Relaxed surfaces of TaReNiB2 (Imm2)

Miller indices refer to the conventional cell with roughly a = 3.2 Å, b = 4.6 Å, c = 7.1 Å. A slab's termination, or an adsorbate's site, needn't be the most stable one. Unless it was free, the lattice is the bulk crystal's, which may come from another functional.

A (112) slab (12 B, 6 Ni, 6 Re and 6 Ta atoms), relaxed in PBEsol with the first 10 atoms held:
30
Lattice="4.5211 0 0 -1.1965 5.4157 0 0 0 26.2439" pbc="T T F"
B 1.249 0.892 11.649
Ta 3.327 4.339 11.884
Ni 1.082 2.923 12.095
Re 3.369 1.508 12.298
B 0.978 4.967 12.495
B 2.351 2.977 13.749
Ta 1.105 1.008 13.984
Ni 2.185 5.008 14.195
Re -0.049 3.593 14.398
B 3.277 1.636 14.594
B 2.286 2.263 7.504
B 3.405 0.956 7.713
Ta 1.2 0.217 7.781
Ni 2.277 4.265 7.895
Re 0.074 2.765 8.181
B 3.492 4.236 9.534
Ta 2.245 2.249 9.806
Ni -0.029 0.819 9.971
Re 1.053 4.88 10.21
B -0.104 2.892 10.376
B -1.038 5.064 15.863
Ta 2.224 3.077 16.124
Ni 0.01 1.68 16.259
Re 2.274 0.262 16.463
B -0.113 3.732 16.717
Ta 3.3 5.214 18.188
B 1.173 1.814 18.428
Re 3.372 2.305 18.386
Ni 1.06 3.823 18.422
B 2.238 0.464 18.707

A (110) slab (24 B, 12 Ni, 12 Re and 12 Ta atoms), relaxed in PBEsol:
60
Lattice="5.5463 0 0 0 7.1414 0 0 0 30.476" pbc="T T F"
Ni 5.373 7.097 7.634
B 3.451 0.059 8.075
B 0.934 3.525 8.162
B 2.674 3.523 8.452
Ta 4.6 2.168 8.75
Re 1.875 1.467 8.786
Re 4.536 4.873 8.84
Ta 1.833 5.666 8.764
B 0.216 0.056 9.529
Ni 3.741 7.128 10.095
Ni 0.973 3.579 10.169
B 1.71 0.05 10.539
B 4.507 3.613 10.602
Re 0.04 1.446 11.324
Ta 2.835 2.158 11.305
Ta 0.059 5.702 11.321
Re 2.863 5.004 11.371
B 3.973 0.047 12.13
B 1.228 3.64 12.157
Ni 1.941 0.029 12.619
Ni 4.734 3.58 12.658
B 5.478 0.047 13.155
B 2.711 3.601 13.177
Re 3.815 1.439 13.933
Ta 1.049 2.145 13.936
Ta 3.815 5.719 13.932
Re 1.055 5.019 13.952
B 2.17 0.045 14.714
B 4.948 3.619 14.723
Ni 0.151 0.011 15.232
Ni 2.928 3.581 15.244
B 3.677 0.049 15.753
B 0.909 3.616 15.762
Re 2.024 1.448 16.524
Ta 4.81 2.148 16.544
Re 4.81 5.01 16.543
Ta 2.03 5.716 16.54
B 0.367 0.03 17.299
B 3.147 3.618 17.321
Ni 3.891 0.01 17.818
Ni 1.138 3.6 17.857
B 1.851 0.069 18.319
B 4.652 3.618 18.346
Re 0.216 1.433 19.105
Ta 3.02 2.132 19.155
Re 3.038 5.017 19.152
Ta 0.244 5.729 19.171
B 4.118 0.042 19.874
B 1.369 3.62 19.937
Ni 2.105 0.008 20.307
Ni 4.884 3.557 20.381
B 2.862 3.626 20.947
Re 4.089 1.302 21.636
Ta 1.246 2.095 21.712
Re 1.203 5.037 21.69
Ta 4.025 5.739 21.726
B 0.404 7.093 22.024
B 2.145 7.095 22.314
B 5.174 3.63 22.401
Ni 3.252 3.527 22.842

A (011) slab (8 B, 4 Ni, 4 Re and 4 Ta atoms), relaxed in PBEsol with the first 7 atoms held:
20
Lattice="3.1578 0 0 1.5789 4.2364 0 0 0 29.1186" pbc="T T F"
Re 3.158 1.13 12.44
B 1.579 2.804 12.42
B 1.579 1.816 13.967
Ta 3.158 3.546 13.982
Ni 3.158 1.116 15.136
B 1.579 0.35 16.263
Re 1.579 2.912 16.283
Ni 1.579 1.814 7.578
B 3.158 0.936 8.5
Re 3.158 3.55 8.657
B 3.158 0.029 10.09
Ta 1.579 1.784 10.126
Ni 3.158 3.566 11.304
Ta 3.158 1.102 17.816
B 3.158 3.609 17.805
Ni 1.579 2.922 18.98
B 3.158 2.188 20.071
Re 1.579 0.466 20.169
B 3.158 1.193 21.558
Ta 1.579 2.849 21.616

A (001) slab (8 B, 4 Ni, 4 Re and 4 Ta atoms), relaxed in PBEsol with the first 8 atoms held:
20
Lattice="3.1578 0 0 0 4.5596 0 0 0 27.7561" pbc="T T F"
Re 0 2.28 11.725
B 1.579 1.362 13.125
B 1.579 3.198 13.125
Ni 0 0 13.165
Ta 0 2.28 14.591
Re 1.579 0 15.295
B 0 0.918 16.696
B 0 3.642 16.696
Ta 0 2.28 7.532
Re 1.579 0 8.188
B 0 0.928 9.545
B 0 3.631 9.545
Ni 1.579 2.28 9.613
Ta 1.579 0 11.036
Ni 1.579 2.28 16.719
Ta 1.579 0 18.165
Re 0 2.28 18.93
B 1.579 1.377 20.132
B 1.579 3.183 20.132
Ni 0 0 20.241

A (121) slab (12 B, 6 Ni, 6 Re and 6 Ta atoms), relaxed in PBEsol with the first 10 atoms held:
30
Lattice="4.5211 0 0 0.0163 6.3548 0 0 0 24.5655" pbc="T T F"
Re 3.479 0.697 11.029
B 3.403 4.759 11.205
Ni 0.089 3.068 11.39
B 1.359 1.422 11.554
Ta 1.231 5.447 11.747
Re 2.376 3.054 12.818
B 2.284 0.761 12.995
Ni 3.508 5.425 13.179
B 0.256 3.778 13.344
Ta 0.112 1.449 13.537
B 1.12 0.057 7.708
Re 1.174 2.287 7.682
B 3.577 3.018 7.922
Ni 2.309 4.685 7.861
Ta 3.401 0.713 8.191
Re 0.076 4.725 9.156
B 4.472 2.4 9.431
Ni 1.199 0.689 9.684
B 2.485 5.415 9.754
Ta 2.316 3.08 9.943
Re 1.282 5.407 14.623
B 1.185 3.121 14.781
Ni 2.397 1.418 14.901
B 3.7 6.127 15.109
Ta 3.521 3.785 15.435
Re 0.183 1.392 16.292
B 0.092 5.54 16.58
Ni 1.271 3.783 16.71
B 2.457 2.097 16.867
Ta 2.413 6.157 17.003
